Relaxed structures from a DFT study of TaCl5 adsorbed on bare α-Al2O3(0001)

They can include metastable forms and reference structures, such as a clean host or a free molecule. Learned potentials proposed many of the starting structures, and made any amorphous part.

A slab (Al56Cl5O84Ta), relaxed in r2SCAN+rVV10 with the first 35 atoms held:
146
Lattice="12.5758 0 0 -6.2879 10.891 0 0 0 28" pbc="T T F"
Al 0.001 0 5
Al 8.085 1.556 5
Al 3.594 3.112 5
Al -0.897 4.668 5
Al 7.187 6.224 5
Al 2.696 7.78 5
Al -1.796 9.335 5
O 11.002 0.59 5.137
O 1.299 1.069 5.137
O 3.871 1.453 5.137
O 6.511 2.146 5.137
O 9.383 2.625 5.137
O -0.621 3.009 5.137
O 2.019 3.702 5.137
O 4.892 4.181 5.137
O 7.464 4.565 5.137
O -2.472 5.258 5.137
O 0.401 5.737 5.137
O 2.972 6.121 5.137
O 5.612 6.814 5.137
O -4.091 7.293 5.137
O -1.519 7.677 5.137
O 1.121 8.369 5.137
O 3.994 8.848 5.137
O 6.565 9.233 5.137
O -3.37 9.925 5.137
O -0.498 10.404 5.137
O 2.074 10.789 5.137
Al 5.391 1.038 6.002
Al 0.899 2.594 6.002
Al 8.984 4.149 6.002
Al 4.492 5.705 6.002
Al 0.001 7.261 6.002
Al -4.49 8.817 6.002
Al 3.594 10.373 6.002
Al 2.694 0.518 6.282
Al 10.78 2.075 6.283
Al 6.291 3.632 6.285
Al 1.797 5.184 6.275
Al -2.695 6.743 6.284
Al 5.395 8.301 6.286
Al 0.896 9.857 6.286
O 4.283 0.059 7.287
O 6.797 0.56 7.29
O 9.593 0.935 7.292
O -0.217 1.609 7.279
O 2.305 2.101 7.259
O 5.111 2.483 7.275
O 7.868 3.175 7.288
O 10.376 3.673 7.269
O 0.611 4.044 7.261
O 3.381 4.739 7.282
O 5.896 5.233 7.282
O 8.692 5.606 7.282
O -1.116 6.292 7.272
O 1.403 6.795 7.272
O 4.203 7.157 7.287
O 6.971 7.846 7.28
O -3.092 8.344 7.278
O -0.276 8.717 7.298
O 2.473 9.403 7.289
O 4.993 9.901 7.29
O -4.779 10.264 7.281
Al 3.605 3.093 8.149
Al -0.901 4.664 8.144
Al 2.69 7.784 8.129
Al 8.084 1.562 8.191
Al 7.188 6.234 8.18
Al -1.804 9.335 8.18
Al -6.279 10.883 8.195
Al 5.397 1.03 8.595
Al 0.877 2.558 8.582
Al 8.982 4.154 8.587
Al 4.509 5.701 8.602
Al -0.016 7.281 8.612
Al -4.49 8.829 8.588
Al 3.604 10.403 8.596
O -0.626 3.238 9.431
O 2.223 3.541 9.37
O 0.242 5.658 9.418
O 8.38 0.097 9.507
O 11.187 0.5 9.504
O 1.115 0.959 9.465
O 3.894 1.655 9.487
O 6.685 2.032 9.496
O 9.203 2.54 9.493
O 4.709 4.074 9.453
O 7.472 4.782 9.482
O -2.295 5.164 9.457
O 2.924 6.355 9.481
O 5.789 6.719 9.47
O 8.298 7.216 9.487
O -1.53 7.909 9.457
O 3.831 8.764 9.456
O 6.581 9.444 9.494
O -3.202 9.822 9.496
O -0.669 10.306 9.499
O 1.303 8.22 9.558
Al 1.805 5.051 10.218
Al 2.681 0.557 10.5
Al 10.822 2.112 10.5
Al 6.279 3.652 10.484
Al -2.687 6.758 10.454
Al 5.416 8.31 10.485
Al 0.884 9.838 10.528
Al 3.593 3.129 10.744
Al -0.88 4.711 10.71
Al 2.778 7.86 10.66
Al 0.013 0.069 10.799
Al 8.098 1.565 10.773
Al 7.169 6.227 10.767
Al -1.792 9.348 10.756
O 0.675 4.319 11.449
O 3.146 4.725 11.487
O 6.97 0.454 11.648
O 9.624 1.157 11.649
O -0.325 1.626 11.645
O 2.439 2.068 11.604
O 5.099 2.725 11.639
O 7.69 3.098 11.629
O -1.99 3.606 11.617
O 6.027 5.136 11.612
O 8.708 5.822 11.616
O -1.272 6.227 11.556
O 4.171 7.34 11.608
O 6.783 7.758 11.637
O -2.9 8.235 11.649
O 2.309 9.276 11.64
O 5.165 9.808 11.629
O -4.763 10.492 11.645
O -2.193 10.88 11.629
Al -4.485 8.829 11.743
O -0.285 8.897 11.654
Al 5.392 1.062 11.764
Al 8.996 4.164 11.759
Al 3.589 10.386 11.822
Al 4.465 5.695 12.01
Al 0.93 2.74 12.094
Al -0.308 7.353 12.373
O 1.366 6.696 12.671
Cl 1.153 3.764 14.244
Cl 4.084 5.466 14.306
Ta 1.795 6.263 14.415
Cl -0.61 7.105 14.598
Cl 2.65 8.336 14.879
Cl 1.445 5.826 16.675

A slab (Al56Cl5O84Ta), relaxed in r2SCAN+rVV10 with the first 35 atoms held:
146
Lattice="12.5758 0 0 -6.2879 10.891 0 0 0 28" pbc="T T F"
Al 0.001 0 5
Al 8.085 1.556 5
Al 3.594 3.112 5
Al -0.897 4.668 5
Al 7.187 6.224 5
Al 2.696 7.78 5
Al -1.796 9.335 5
O 11.002 0.59 5.137
O 1.299 1.069 5.137
O 3.871 1.453 5.137
O 6.511 2.146 5.137
O 9.383 2.625 5.137
O -0.621 3.009 5.137
O 2.019 3.702 5.137
O 4.892 4.181 5.137
O 7.464 4.565 5.137
O -2.472 5.258 5.137
O 0.401 5.737 5.137
O 2.972 6.121 5.137
O 5.612 6.814 5.137
O -4.091 7.293 5.137
O -1.519 7.677 5.137
O 1.121 8.369 5.137
O 3.994 8.848 5.137
O 6.565 9.233 5.137
O -3.37 9.925 5.137
O -0.498 10.404 5.137
O 2.074 10.789 5.137
Al 5.391 1.038 6.002
Al 0.899 2.594 6.002
Al 8.984 4.149 6.002
Al 4.492 5.705 6.002
Al 0.001 7.261 6.002
Al -4.49 8.817 6.002
Al 3.594 10.373 6.002
Al 2.7 0.52 6.286
Al 10.778 2.077 6.274
Al 6.289 3.633 6.282
Al 1.799 5.187 6.284
Al -2.694 6.742 6.283
Al 5.39 8.293 6.286
Al 0.899 9.851 6.285
O 4.274 0.059 7.291
O 6.781 0.557 7.275
O 9.601 0.927 7.282
O -0.206 1.613 7.273
O 2.299 2.105 7.298
O 5.097 2.487 7.287
O 7.854 3.178 7.26
O 10.384 3.674 7.262
O 0.618 4.045 7.272
O 3.384 4.731 7.278
O 5.89 5.231 7.281
O 8.689 5.608 7.279
O -1.108 6.293 7.269
O 1.408 6.785 7.282
O 4.209 7.156 7.281
O 6.977 7.841 7.29
O -3.087 8.341 7.292
O -0.285 8.714 7.288
O 2.483 9.394 7.282
O 4.996 9.897 7.287
O -4.77 10.273 7.29
Al 0.007 0.003 8.128
Al 8.063 1.556 8.149
Al -0.899 4.673 8.144
Al 3.597 3.12 8.18
Al 7.176 6.221 8.195
Al 2.704 7.774 8.18
Al -1.79 9.334 8.191
Al 5.38 1.036 8.595
Al 0.924 2.598 8.612
Al 8.964 4.186 8.582
Al 4.503 5.699 8.588
Al 0.006 7.26 8.587
Al -4.469 8.793 8.595
Al 3.581 10.36 8.602
O 9.142 2.529 9.37
O -0.61 3.187 9.419
O -2.272 5.147 9.431
O 8.36 0.11 9.454
O 11.229 0.515 9.48
O 3.871 1.651 9.5
O 6.673 2.025 9.486
O 2.226 3.596 9.457
O 4.718 4.087 9.496
O 7.46 4.78 9.465
O 0.231 5.63 9.457
O 2.999 6.322 9.488
O 5.787 6.694 9.494
O 8.315 7.178 9.503
O -1.503 7.876 9.493
O 1.304 8.254 9.483
O 3.823 8.743 9.47
O 6.574 9.416 9.456
O -3.207 9.81 9.507
O -0.683 10.311 9.496
O 1.078 0.987 9.558
Al 10.659 2.136 10.218
Al 2.689 0.54 10.528
Al 6.329 3.625 10.5
Al 1.807 5.174 10.454
Al -2.683 6.688 10.5
Al 5.387 8.27 10.485
Al 0.923 9.852 10.484
Al 8.101 1.549 10.744
Al -0.869 4.632 10.71
Al 6.317 10.78 10.659
Al 3.602 3.103 10.756
Al 7.24 6.179 10.799
Al 2.707 7.794 10.768
Al -1.795 9.321 10.772
O -1.986 3.48 11.449
O 9.706 1.138 11.487
O 6.998 0.446 11.639
O 5.129 2.684 11.629
O 7.758 3.079 11.603
O 0.64 4.215 11.557
O 3.192 4.618 11.65
O 6.079 5.104 11.645
O 8.758 5.694 11.645
O -1.271 6.146 11.617
O 1.587 6.664 11.616
O 4.227 7.363 11.638
O 6.81 7.739 11.629
O -2.912 8.203 11.649
O -0.263 8.908 11.629
O 2.334 9.328 11.612
O 5.17 9.834 11.609
O -4.799 10.48 11.641
O -2.193 10.853 11.648
O 2.458 2.024 11.654
Al 4.5 5.694 11.743
Al 5.411 1.025 11.764
Al 0.007 7.243 11.76
Al -4.477 8.815 11.821
Al 3.598 10.402 12.012
Al 9.094 4.049 12.093
Al 1.133 2.815 12.373
O -0.275 1.698 12.672
Cl 9.863 3.345 14.244
Cl 3.59 10.847 14.305
Ta -0.865 1.541 14.415
Cl 1.07 3.2 14.598
Cl -5.785 10.657 14.881
Cl -1.069 2.068 16.673
